Relaxed structures from a DFT study of an O vacancy near the interface of Al2O3 on cation-terminated In0.5Ga0.5As(001)

They can include metastable forms and reference structures, such as a clean host or a free molecule. Learned potentials proposed many of the starting structures, and made any amorphous part.

A reaction's end (Al58As48Ga28H4In28O97, charge +2), relaxed in r2SCAN:
263
Lattice="11.849 0 0 0 11.7451 0 0.4268 0.5867 31.418" pbc="T T T"
In 6.55 5.627 0.041
In 0.501 0.08 0.122
Ga 9.09 3.106 0.088
O 7.929 10.622 0.135
Ga 2.689 3.303 0.245
In 11.447 6.609 0.315
In 6.159 0.064 0.447
Ga 2.944 9.169 0.897
Ga 9.007 9.285 0.868
As 4.393 4.755 1.512
As 7.655 1.819 1.667
As 10.259 4.701 1.654
As 1.706 1.688 1.842
As 7.554 7.488 1.752
As 1.564 7.482 1.861
As 10.568 10.791 1.916
As 4.454 10.654 2.015
In 0.069 3.245 3.129
In 5.94 3.296 3.084
Ga 9.041 0.397 3.242
Ga 3.127 6.101 3.206
Ga 8.904 6.093 3.247
In 6.031 8.993 3.3
Ga 3.04 0.377 3.408
In 0.109 9.135 3.353
As 1.704 4.667 4.648
As 7.657 10.58 4.644
As 4.481 1.84 4.733
As 10.328 1.881 4.724
As 7.534 4.667 4.698
As 4.354 7.63 4.737
As 10.307 7.601 4.69
As 1.71 10.59 4.807
In 6.061 0.298 6.147
In 0.117 6.17 6.128
Ga 8.981 9.12 6.148
In 11.914 0.361 6.171
Ga 3.059 3.263 6.173
Ga 8.944 3.283 6.187
In 6.001 6.187 6.176
Ga 3.052 9.128 6.235
As 1.684 1.813 7.647
As 10.333 4.747 7.632
As 7.596 7.685 7.634
As 4.432 10.619 7.647
As 10.324 10.611 7.624
As 7.612 1.798 7.651
As 4.4 4.736 7.651
As 1.666 7.658 7.65
Ga 3.05 0.342 9.096
Ga 8.981 0.34 9.098
In 6.022 3.289 9.104
In 11.923 3.277 9.109
Ga 3.042 6.206 9.093
Ga 8.983 6.232 9.086
In 11.914 9.149 9.093
In 6.006 9.152 9.118
As 4.418 1.825 10.559
As 10.335 1.807 10.597
As 1.654 4.787 10.566
As 7.615 4.788 10.58
As 4.402 7.661 10.575
As 10.329 7.688 10.589
As 1.652 10.63 10.564
As 7.607 10.636 10.568
In 6.054 0.406 12.024
Ga 3.043 3.32 11.961
Ga 8.99 3.329 12.03
Ga 2.996 9.122 11.978
Ga 8.95 9.164 12.016
In 11.919 0.335 12.08
In 11.938 6.248 12.075
In 6.041 6.266 12.075
As 1.691 1.897 13.444
As 4.398 10.602 13.355
As 7.634 1.895 13.521
As 4.392 4.774 13.469
As 10.269 10.599 13.531
As 10.348 4.782 13.56
As 1.64 7.75 13.584
As 7.622 7.762 13.582
Ga 3.065 0.341 14.736
Ga 3.037 6.217 14.93
In 5.984 9.317 14.943
Ga 8.977 0.398 14.969
In 5.95 3.31 14.951
In 11.985 3.321 15.003
Ga 8.995 6.268 15.022
In 11.765 9.115 15.076
As 1.569 10.817 16.224
As 4.493 1.597 16.289
As 10.446 1.75 16.439
As 7.6 4.761 16.422
As 4.444 7.73 16.386
As 1.755 4.792 16.481
As 7.389 10.949 16.486
As 10.296 7.625 16.739
Ga 2.782 9.136 17.431
Ga 3.046 2.987 17.589
In 6.367 6.631 17.722
Ga 8.61 9.255 17.656
Ga 9.085 3.278 17.756
In 0.406 0.604 18.036
In 0.347 6.205 18.227
O 1.494 7.972 18.191
H 7.476 8.073 18.223
In 6.07 0.855 18.371
O 1.653 2.204 18.639
O 8.059 2.015 18.688
H 9.935 4.187 18.718
O 4.377 3.279 18.888
O 2.655 10.058 19.124
O 8.574 10.224 19.355
O 4.167 0.726 19.553
O 3.549 5.86 19.606
Al 1.296 8.927 19.637
Al 4.85 4.748 19.713
O 0.782 4.728 19.798
O 6.21 5.957 19.751
O 11.455 9.397 19.904
O 5.538 10.151 19.922
O 11.57 11.854 19.961
Al 1.23 3.07 20.094
Al 3.914 10.811 20.136
Al 10.185 10.69 20.182
Al 8.311 1.711 20.398
H 7.948 7.9 20.419
O 11.771 7.046 20.475
Al 7.139 10.152 20.521
O 6.617 1.253 20.625
Al 4.354 2.208 20.565
O 11.53 2.574 20.819
O 5.437 3.687 21.033
Al 3.153 6.772 20.973
O 2.3 8.279 20.964
O 9.454 0.52 21.121
O 2.753 3.087 21.138
O 7.355 8.195 21.134
O 8.659 3.236 21.347
Al 0.451 5.616 21.258
Al 6.197 6.684 21.366
Al 11.033 8.386 21.401
O 9.604 9.617 21.55
Al 11.48 0.904 21.652
O 3.132 10.639 21.815
Al 6.96 3.744 21.947
Al 10.383 3.346 21.951
O 2.105 5.714 22.042
O 4.593 6.939 21.997
O 7.298 11.011 22.048
O 4.442 1.14 22.106
O 1.323 1.014 22.333
O 10.995 4.962 22.275
Al 6.162 0.727 22.382
O 6.989 5.481 22.379
O 9.931 7.385 22.493
Al 2.19 9.232 22.496
Al 2.841 4.121 22.588
O 0.378 9.012 22.576
Al 8.627 8.562 22.697
Al 9.089 11.289 22.809
Al 2.948 12.161 22.776
O 10.968 11.396 22.942
O 6.733 2.419 23.041
O 10.996 2.267 23.214
O 4.206 4.699 23.528
Al 10.282 6.041 23.568
O 1.481 3.741 23.669
O 2.935 8.097 23.662
Al 1.054 2.006 23.827
Al 3.819 6.543 23.773
O 7.587 7.69 23.842
O 8.878 0.992 23.862
O 8.795 9.871 23.889
Al 11.855 10.204 23.871
Al 7.232 5.993 24.102
O 1.815 10.309 24.123
O 8.932 5.156 24.241
O 2.813 1.334 24.31
O 6.214 12.077 24.263
Al 7.368 1.639 24.466
O 11.758 6.369 24.497
O 5.312 6.722 24.717
Al 1.141 5.111 24.811
Al 10.283 1.606 24.904
Al 2.436 8.963 25.138
O 12.072 1.342 25.211
Al 4.985 4.638 25.211
O 6.759 4.661 25.16
O 2.692 5.827 25.19
Al 8.187 8.883 25.227
O 11.076 9.523 25.292
O 6.379 9.48 25.4
O 9.472 7.507 25.576
Al 8.525 4.069 25.695
O 10.257 3.313 25.766
Al 11.43 7.762 25.782
Al 6.075 11.177 25.798
Al 3.696 1.437 25.865
O 7.87 2.415 25.906
O 4.588 3.017 25.918
Al 5.417 8.098 25.912
O 1.29 8.253 26.244
O 3.762 8.678 26.243
O 9.742 12.181 26.257
O 1.036 4.27 26.353
O 4.561 11.754 26.441
Al 10.294 10.465 26.749
Al 0.739 0.99 26.84
O 8.608 9.643 26.786
O 4.526 5.33 26.897
O 2.391 1.451 27.093
Al 11.405 3.613 27.121
Al 2.637 5.037 27.063
O 11.145 6.527 27.092
Al 9.379 6.597 27.095
O 6.592 7.4 27.072
O 12.101 11.126 27.108
O 8.681 5.001 27.222
O 6.939 11.994 27.156
Al 8.445 1.227 27.345
Al 2.625 8.036 27.641
Al 4.867 3.619 27.72
O 11.535 2.002 27.861
O 1.927 6.391 27.99
Al 7.633 8.778 28.111
O 3.124 3.746 28.215
Al 5.597 6.295 28.155
O 10.845 9.379 28.227
Al 5.449 12.041 28.345
O 4.926 2.023 28.395
O 8.627 2.631 28.446
O 6.051 9.652 28.44
O 6.232 4.588 28.485
Al 12.117 6.149 28.495
O 8.871 7.408 28.51
O 4.177 7.499 28.454
Al 3.094 1.889 28.744
Al 7.967 4.194 28.723
O 11.738 4.438 28.706
O 1.992 9.462 28.715
Al 0.393 10.332 28.651
O 9.275 12.025 28.806
O 3.735 11.84 29.104
Al 10.665 1.271 29.267
Al 10.008 8.427 29.499
Al 5.203 8.525 29.466
O 8.454 9.469 29.562
O 6.236 7.099 29.739
O 11.448 7.143 29.715
Al 3.051 10.435 29.785
Al 8.12 11.141 29.806
O 11.798 11.674 29.763
O 6.55 11.983 29.813
O 1.716 2.063 29.89
Al 0.644 3.477 30.038
O 8.328 4.722 30.42
O 10.887 2.608 30.547
O 4.203 9.35 30.616
H 4.137 3.218 30.683
O 1.509 4.608 31.045
O 10.493 8.814 31.198
O 2.178 10.767 31.265

A reaction's end (Al58As48Ga28H4In28O97, charge +2), relaxed in r2SCAN:
263
Lattice="11.849 0 0 0 11.7451 0 0.4268 0.5867 31.418" pbc="T T T"
In 6.548 5.613 0.036
In 0.489 0.081 0.106
Ga 9.088 3.098 0.084
O 7.915 10.608 0.125
Ga 2.678 3.293 0.239
In 11.444 6.599 0.306
In 6.153 0.057 0.44
Ga 2.937 9.166 0.893
Ga 8.996 9.275 0.853
As 4.392 4.737 1.514
As 7.655 1.805 1.666
As 10.26 4.691 1.653
As 7.554 7.472 1.75
As 1.704 1.671 1.84
As 1.564 7.47 1.855
As 10.563 10.775 1.908
As 4.455 10.641 2.017
In 0.068 3.228 3.122
In 5.939 3.276 3.082
Ga 9.04 0.377 3.236
Ga 3.127 6.084 3.199
Ga 8.904 6.076 3.243
In 6.03 8.973 3.293
In 0.104 9.12 3.342
Ga 3.037 0.359 3.406
As 1.708 4.644 4.645
As 7.659 10.555 4.642
As 4.482 1.817 4.736
As 10.332 1.857 4.722
As 7.538 4.644 4.698
As 4.357 7.607 4.737
As 10.31 7.58 4.69
As 1.71 10.566 4.805
In 6.062 0.267 6.142
In 0.119 6.143 6.122
Ga 8.982 9.095 6.146
In 11.915 0.336 6.168
Ga 3.061 3.239 6.171
Ga 8.948 3.255 6.182
In 6.002 6.16 6.173
Ga 3.054 9.101 6.23
As 1.688 1.783 7.649
As 7.619 1.763 7.648
As 10.342 4.713 7.632
As 1.672 7.624 7.649
As 7.601 7.653 7.638
As 4.437 10.585 7.65
As 10.331 10.58 7.627
As 4.405 4.707 7.654
Ga 3.057 0.31 9.093
Ga 8.986 0.305 9.098
In 6.027 3.249 9.097
In 11.927 3.243 9.113
Ga 3.045 6.172 9.095
Ga 8.992 6.195 9.079
In 6.003 9.11 9.122
In 11.922 9.112 9.088
As 4.427 1.788 10.562
As 10.344 1.766 10.606
As 1.666 4.748 10.577
As 7.627 4.742 10.572
As 4.401 7.619 10.592
As 10.345 7.641 10.588
As 1.667 10.587 10.562
As 7.612 10.594 10.568
In 6.055 0.357 12.023
Ga 3.053 3.276 11.97
Ga 8.997 3.291 12.03
Ga 3.003 9.092 11.994
Ga 8.961 9.116 12
In 11.938 0.287 12.075
In 6.042 6.198 12.066
In 11.951 6.206 12.086
As 1.713 1.836 13.447
As 4.409 10.562 13.379
As 7.64 1.849 13.521
As 4.419 4.709 13.495
As 10.283 10.539 13.519
As 10.363 4.733 13.57
As 1.642 7.717 13.614
As 7.625 7.704 13.558
Ga 3.08 0.298 14.774
Ga 9.012 0.357 14.937
Ga 3.068 6.183 14.926
In 6.029 9.267 14.931
In 5.929 3.192 14.995
In 11.987 3.239 14.997
Ga 8.974 6.214 14.998
In 11.745 9.075 15.114
As 1.569 10.77 16.248
As 4.511 1.481 16.381
As 10.493 1.638 16.437
As 1.81 4.702 16.425
As 7.649 4.651 16.407
As 4.451 7.75 16.416
As 7.392 10.929 16.471
As 10.234 7.539 16.796
Ga 2.744 9.111 17.519
Ga 3.081 2.932 17.636
Ga 8.792 9.408 17.631
In 6.265 6.414 17.664
Ga 9.122 3.13 17.758
In 0.472 0.546 18.112
In 0.429 6.104 18.138
O 1.462 7.917 18.211
In 6.037 0.63 18.526
O 1.617 2.246 18.644
O 8.095 1.892 18.688
H 9.983 4.069 18.671
O 4.389 3.329 18.908
O 2.581 10.025 19.169
O 8.557 10.222 19.325
O 4.051 0.766 19.581
O 3.491 5.901 19.594
H 9.034 5.926 19.643
O 6.162 6.008 19.727
Al 1.167 8.758 19.725
O 0.737 4.787 19.809
Al 4.794 4.8 19.779
O 5.571 10.356 19.791
O 11.349 9.414 19.852
O 11.568 11.874 20.009
Al 1.21 3.117 20.108
Al 3.845 10.837 20.137
H 9.153 6.381 20.221
Al 10.144 10.744 20.191
Al 8.267 1.74 20.421
O 11.917 7.207 20.548
O 6.516 1.407 20.613
Al 4.381 2.24 20.581
Al 7.117 10.017 20.574
O 11.514 2.62 20.824
Al 3.173 6.799 20.997
O 2.363 8.318 20.992
O 9.436 0.57 21.121
O 2.737 3.13 21.129
O 5.38 3.764 21.092
O 8.636 3.281 21.332
Al 0.462 5.7 21.278
Al 6.263 6.822 21.342
O 7.21 8.346 21.278
Al 10.961 8.473 21.428
O 9.562 9.717 21.574
Al 11.449 0.956 21.682
O 3.15 10.675 21.837
Al 10.364 3.411 21.945
Al 6.939 3.805 21.95
O 4.614 6.922 21.995
O 7.262 11.116 21.973
O 4.422 1.196 22.128
O 2.115 5.739 22.056
O 10.976 5.04 22.249
O 1.308 1.048 22.344
Al 6.138 0.779 22.384
O 7.001 5.542 22.351
O 9.883 7.451 22.481
O 0.371 9.106 22.537
Al 2.195 9.267 22.507
Al 2.839 4.139 22.595
Al 8.482 8.572 22.634
Al 2.937 0.458 22.781
Al 9.057 11.297 22.795
O 6.732 2.462 23.039
O 10.943 11.455 22.981
O 10.974 2.315 23.206
O 4.194 4.708 23.549
Al 10.253 6.114 23.568
O 1.466 3.773 23.666
O 2.933 8.114 23.668
Al 1.046 2.042 23.834
Al 3.824 6.557 23.761
O 8.855 1.011 23.858
O 7.596 7.677 23.915
O 8.706 9.886 23.854
Al 11.853 10.254 23.872
Al 7.227 5.992 24.086
O 1.814 10.326 24.136
O 8.936 5.162 24.228
O 2.8 1.365 24.32
O 6.193 12.111 24.261
Al 7.355 1.669 24.464
O 11.758 6.409 24.475
O 5.296 6.722 24.732
Al 1.129 5.142 24.809
Al 10.271 1.611 24.883
O 6.758 4.664 25.148
Al 2.435 8.975 25.146
O 12.06 1.362 25.205
Al 4.983 4.662 25.216
O 2.681 5.846 25.203
Al 8.19 8.888 25.21
O 11.065 9.547 25.276
O 6.365 9.498 25.409
O 9.505 7.516 25.569
Al 8.525 4.079 25.682
O 10.247 3.316 25.763
Al 11.428 7.784 25.779
Al 6.069 11.195 25.788
Al 3.692 1.457 25.868
O 7.857 2.43 25.916
O 4.586 3.035 25.924
Al 5.417 8.107 25.908
O 9.736 12.19 26.248
O 1.022 4.285 26.347
O 1.284 8.274 26.251
O 3.76 8.686 26.253
O 4.559 11.774 26.447
Al 10.287 10.475 26.739
Al 0.73 1.004 26.832
O 8.608 9.641 26.776
O 4.525 5.341 26.907
O 2.383 1.461 27.093
Al 11.394 3.622 27.113
Al 2.632 5.049 27.052
O 11.156 6.527 27.084
Al 9.39 6.599 27.082
O 6.585 7.411 27.081
O 12.094 11.139 27.1
O 8.683 5.006 27.215
O 6.934 12.003 27.155
Al 8.442 1.235 27.334
Al 2.626 8.045 27.643
Al 4.861 3.631 27.721
O 11.532 2.012 27.86
O 1.929 6.4 27.993
Al 7.634 8.776 28.099
O 3.114 3.756 28.212
Al 5.594 6.302 28.157
O 10.846 9.382 28.218
Al 5.441 12.055 28.336
O 4.919 2.037 28.401
O 8.656 2.633 28.451
O 6.238 4.591 28.484
Al 12.121 6.152 28.487
O 8.876 7.406 28.499
O 4.175 7.509 28.465
O 6.063 9.659 28.459
Al 0.388 10.343 28.64
Al 3.087 1.898 28.74
Al 7.974 4.195 28.713
O 11.732 4.443 28.705
O 1.987 9.473 28.716
O 9.262 12.019 28.795
O 3.73 11.85 29.106
Al 10.64 1.285 29.252
Al 10.011 8.426 29.488
Al 5.206 8.53 29.472
O 8.459 9.463 29.556
O 6.231 7.097 29.749
O 11.45 7.143 29.709
Al 3.049 10.442 29.783
Al 8.105 11.133 29.79
O 11.783 11.684 29.755
O 6.543 11.994 29.809
O 1.714 2.069 29.895
Al 0.636 3.479 30.031
O 8.327 4.716 30.42
O 10.881 2.608 30.548
O 4.201 9.358 30.618
H 4.134 3.217 30.681
O 1.498 4.604 31.053
O 10.488 8.803 31.195
O 2.173 10.769 31.267

A reaction's end (Al58As48Ga28H4In28O97, charge +2), relaxed in r2SCAN:
263
Lattice="11.849 0 0 0 11.7451 0 0.4268 0.5867 31.418" pbc="T T T"
In 6.542 5.632 0.034
In 0.488 0.085 0.116
Ga 9.081 3.112 0.089
O 7.919 10.617 0.144
Ga 2.682 3.296 0.236
In 11.445 6.605 0.306
In 6.153 0.06 0.464
Ga 2.933 9.159 0.891
Ga 8.999 9.28 0.867
As 4.407 4.727 1.502
As 10.274 4.685 1.646
As 7.67 1.802 1.668
As 7.566 7.463 1.749
As 1.724 1.664 1.835
As 1.578 7.45 1.845
As 10.579 10.768 1.91
As 4.46 10.619 2.016
In 0.082 3.214 3.112
In 5.954 3.268 3.074
Ga 9.056 0.366 3.234
Ga 3.146 6.064 3.188
Ga 8.92 6.059 3.234
In 6.041 8.955 3.29
In 0.124 9.102 3.331
Ga 3.052 0.341 3.4
As 1.737 4.615 4.626
As 7.689 10.524 4.624
As 4.512 1.789 4.715
As 10.36 1.831 4.713
As 7.566 4.617 4.686
As 4.381 7.574 4.728
As 10.34 7.55 4.667
As 1.736 10.536 4.792
In 6.095 0.237 6.118
Ga 3.091 3.202 6.146
In 0.154 6.116 6.096
Ga 9.016 9.056 6.12
In 0.094 0.302 6.153
Ga 8.976 3.222 6.17
In 6.033 6.127 6.16
Ga 3.08 9.066 6.217
As 1.734 1.736 7.621
As 7.658 1.714 7.627
As 4.443 4.656 7.625
As 10.392 4.674 7.597
As 1.706 7.581 7.631
As 7.651 7.608 7.608
As 4.481 10.544 7.617
As 10.371 10.526 7.599
Ga 9.048 6.145 9.046
Ga 9.029 0.244 9.066
Ga 3.107 0.261 9.062
In 0.122 3.197 9.076
In 6.057 3.193 9.072
Ga 3.088 6.119 9.061
In 6.057 9.069 9.079
In 11.957 9.065 9.076
As 4.471 1.724 10.548
As 10.41 1.689 10.549
As 1.724 4.68 10.54
As 7.697 4.666 10.512
As 4.475 7.553 10.527
As 1.736 10.528 10.525
As 7.656 10.539 10.54
As 10.386 7.584 10.571
Ga 3.088 9.017 11.93
In 0.175 0.243 12.033
In 6.113 0.303 12.007
Ga 3.105 3.219 11.957
Ga 9.047 3.184 11.963
In 0.168 6.14 12.041
In 6.127 6.135 11.985
Ga 8.997 9.061 11.982
As 4.467 10.492 13.349
As 4.542 4.632 13.425
As 10.376 10.49 13.444
As 1.772 1.786 13.468
As 7.707 1.773 13.5
As 10.412 4.62 13.464
As 1.765 7.632 13.52
As 7.661 7.616 13.521
Ga 3.233 6.141 14.84
Ga 3.115 11.93 14.769
Ga 9.077 6.097 14.907
In 6.021 9.149 14.924
Ga 9.075 11.994 14.892
In 11.935 3.132 14.986
In 6.035 3.155 14.987
In 11.834 8.95 14.965
As 2.034 4.478 16.229
As 1.545 10.717 16.211
As 4.637 1.36 16.358
As 7.677 4.636 16.405
As 7.557 10.753 16.421
As 10.459 1.579 16.476
As 10.576 7.248 16.539
As 4.462 7.656 16.468
Ga 8.838 8.784 16.873
Ga 2.761 9.131 17.52
Ga 3.16 2.748 17.633
In 6.497 6.55 17.698
Ga 9.059 3.08 17.779
H 7.688 7.968 17.915
In 0.47 0.508 18.115
O 1.497 7.892 18.231
In 1.621 5.85 18.274
In 5.981 0.693 18.596
H 8.145 10.741 18.559
O 8.011 1.804 18.71
O 1.624 2.224 18.657
H 9.86 3.917 18.821
O 4.363 3.368 18.918
O 2.521 10.077 19.151
O 8.389 10.514 19.482
O 3.983 0.842 19.616
O 3.396 5.944 19.602
Al 4.787 4.851 19.747
O 6.09 6.087 19.739
Al 1.078 8.721 19.73
O 11.28 9.434 19.842
O 5.496 10.451 19.83
O 0.793 4.761 19.859
O 11.537 11.907 20.034
Al 1.203 3.069 20.145
Al 3.755 10.902 20.141
Al 10.116 10.8 20.211
Al 8.216 1.762 20.459
Al 4.362 2.293 20.636
O 11.939 7.265 20.624
O 6.451 1.489 20.683
Al 6.994 10.101 20.68
O 11.485 2.648 20.848
O 2.352 8.376 20.98
O 5.337 3.845 21.104
Al 3.129 6.853 21.066
O 9.422 0.643 21.188
O 2.724 3.148 21.165
O 8.585 3.315 21.35
Al 0.419 5.721 21.277
O 7.139 8.418 21.321
Al 6.234 6.867 21.36
Al 10.918 8.511 21.437
O 9.501 9.759 21.557
Al 11.395 0.993 21.716
O 3.094 10.729 21.843
Al 10.32 3.439 21.954
Al 6.899 3.853 21.97
O 4.585 6.931 22.005
O 2.087 5.767 22.073
O 7.199 11.198 22.055
O 4.374 1.244 22.177
O 10.928 5.072 22.239
O 1.263 1.09 22.367
O 6.981 5.592 22.364
Al 6.084 0.855 22.458
O 9.844 7.493 22.485
O 0.33 9.175 22.535
Al 2.15 9.315 22.505
Al 2.81 4.171 22.622
Al 8.451 8.616 22.647
Al 2.888 0.494 22.812
Al 9.014 11.361 22.836
O 10.896 11.498 23.023
O 6.678 2.539 23.094
O 10.935 2.358 23.23
O 4.165 4.734 23.58
Al 10.221 6.152 23.566
O 1.431 3.813 23.683
O 2.898 8.147 23.657
Al 3.789 6.585 23.809
O 8.805 1.072 23.897
Al 1.007 2.085 23.858
O 7.58 7.72 23.934
O 8.686 9.927 23.866
Al 11.821 10.297 23.892
Al 7.196 6.04 24.106
O 1.788 10.366 24.143
O 8.912 5.205 24.243
O 6.144 12.186 24.316
O 2.759 1.397 24.35
Al 7.311 1.737 24.515
O 11.727 6.444 24.473
O 5.284 6.771 24.733
Al 1.095 5.183 24.826
Al 10.24 1.65 24.908
Al 2.411 9.009 25.143
O 12.03 1.399 25.226
Al 4.975 4.654 25.226
O 6.741 4.699 25.159
O 2.645 5.896 25.212
Al 8.176 8.926 25.226
O 11.04 9.579 25.29
O 6.351 9.541 25.418
O 9.488 7.553 25.586
Al 8.513 4.122 25.699
O 10.229 3.355 25.779
Al 11.404 7.817 25.788
Al 6.049 11.23 25.82
Al 3.672 1.468 25.89
O 4.585 3.035 25.936
Al 5.405 8.148 25.917
O 7.835 2.482 25.964
O 3.74 8.718 26.242
O 1.264 8.304 26.25
O 9.713 12.224 26.266
O 1.008 4.313 26.358
O 4.532 11.785 26.48
Al 0.713 1.031 26.848
O 8.592 9.677 26.792
Al 10.268 10.509 26.757
O 4.51 5.353 26.898
O 2.366 1.482 27.115
Al 11.38 3.648 27.13
Al 2.618 5.072 27.064
O 11.144 6.547 27.084
Al 9.378 6.628 27.093
O 6.581 7.436 27.075
O 12.076 11.166 27.106
O 8.668 5.038 27.232
O 6.917 12.04 27.178
Al 8.427 1.266 27.363
Al 2.612 8.071 27.637
Al 4.849 3.647 27.733
O 11.515 2.039 27.872
O 1.918 6.428 27.996
Al 5.589 6.322 28.147
Al 7.626 8.802 28.112
O 3.104 3.779 28.218
O 10.835 9.405 28.224
O 4.907 2.058 28.421
O 4.17 7.53 28.442
Al 5.43 12.076 28.366
O 8.654 2.658 28.482
O 6.226 4.612 28.482
Al 12.11 6.175 28.489
O 8.866 7.432 28.51
O 6.051 9.679 28.457
Al 12.228 10.364 28.644
Al 7.963 4.218 28.728
O 11.725 4.467 28.718
O 1.978 9.497 28.71
Al 3.076 1.918 28.762
O 9.255 12.04 28.81
O 3.72 11.873 29.132
Al 10.634 1.306 29.269
Al 10.004 8.447 29.498
Al 5.195 8.544 29.465
O 8.45 9.484 29.568
O 6.22 7.113 29.741
O 11.442 7.164 29.709
Al 3.038 10.455 29.79
Al 8.104 11.153 29.812
O 11.778 11.703 29.759
O 6.539 12.006 29.83
O 1.699 2.087 29.904
Al 0.627 3.499 30.046
O 8.318 4.738 30.429
O 10.876 2.627 30.559
O 4.189 9.364 30.61
H 4.118 3.216 30.66
O 1.502 4.619 31.06
O 10.491 8.816 31.2
O 2.162 10.765 31.274
